Relaxed structures: Ibam Ba2ZnSb2(010) on P-31m CdAs2O6(10-12)

2 cells of Ba2ZnSb2(010) on 2 of CdAs2O6(10-12), with [10-1] along [1-210]; the film is strained by −1.6% and −4.8% in the plane and +2.1% along its normal. The learned potential PET-MAD placed the film on the substrate, for up to three pairs of terminations. DFT then relaxed up to 6 Å on each side of the interface, with the rest of the substrate held and the rest of the film rigid, and the same atoms of each slab alone.

The strained slab of Ibam Ba2ZnSb2(010) alone (32 Ba, 32 Sb and 16 Zn atoms), relaxed in r2SCAN+rVV10:
80
Lattice="9.6884 0 0 0 9.7049 0 0 0 40.32" pbc="T T F"
Ba 2.624 3.218 7.37
Ba 7.129 3.555 7.37
Ba 7.468 8.07 7.371
Ba 2.284 8.408 7.37
Sb 5.038 0.797 7.788
Sb 9.56 1.124 7.788
Sb 0.193 5.649 7.788
Sb 4.715 5.976 7.789
Zn 7.299 0.961 9.349
Zn 0.033 3.386 9.35
Zn 2.454 5.813 9.349
Zn 4.876 8.24 9.35
Sb 7.487 3.196 10.911
Sb 2.265 3.578 10.912
Sb 2.642 8.049 10.911
Sb 7.109 8.43 10.912
Ba 0.243 0.75 11.348
Ba 4.664 1.171 11.345
Ba 5.087 5.602 11.347
Ba 9.508 6.024 11.345
Ba 7.524 3.151 14.538
Ba 2.219 3.61 14.539
Ba 2.68 8.003 14.538
Ba 7.063 8.463 14.539
Sb 0.236 0.728 14.944
Sb 4.662 1.181 14.94
Sb 5.08 5.581 14.944
Sb 9.506 6.033 14.94
Zn 2.452 0.95 16.538
Zn 7.296 5.803 16.538
Zn 4.872 3.379 16.551
Zn 0.028 8.231 16.551
Sb 2.662 3.152 18.143
Sb 7.088 3.604 18.141
Sb 7.507 8.005 18.143
Sb 2.243 8.456 18.141
Ba 5.106 0.721 18.547
Ba 9.488 1.183 18.545
Ba 0.261 5.574 18.547
Ba 4.643 6.036 18.545
Ba 2.68 3.151 21.774
Ba 7.063 3.61 21.775
Ba 7.524 8.003 21.774
Ba 2.219 8.463 21.775
Sb 5.08 0.728 22.18
Sb 9.506 1.181 22.176
Sb 0.236 5.581 22.18
Sb 4.662 6.033 22.176
Zn 7.296 0.95 23.773
Zn 0.028 3.379 23.787
Zn 2.452 5.803 23.773
Zn 4.872 8.231 23.787
Sb 7.507 3.152 25.379
Sb 2.243 3.604 25.377
Sb 2.662 8.005 25.379
Sb 7.088 8.456 25.377
Ba 0.261 0.721 25.782
Ba 4.643 1.183 25.781
Ba 5.106 5.574 25.782
Ba 9.488 6.036 25.781
Ba 7.512 3.162 28.942
Ba 2.234 3.603 28.943
Ba 2.668 8.015 28.942
Ba 7.078 8.455 28.943
Sb 0.22 0.767 29.417
Sb 4.684 1.146 29.416
Sb 5.064 5.62 29.417
Sb 9.528 5.999 29.416
Zn 2.452 0.957 30.948
Zn 7.296 5.809 30.948
Zn 4.874 3.383 30.951
Zn 0.029 8.235 30.951
Sb 2.638 3.203 32.527
Sb 7.114 3.57 32.528
Sb 7.482 8.055 32.527
Sb 2.27 8.422 32.528
Ba 5.054 0.776 32.95
Ba 0.21 5.628 32.95
Ba 9.541 1.139 32.951
Ba 4.697 5.992 32.951
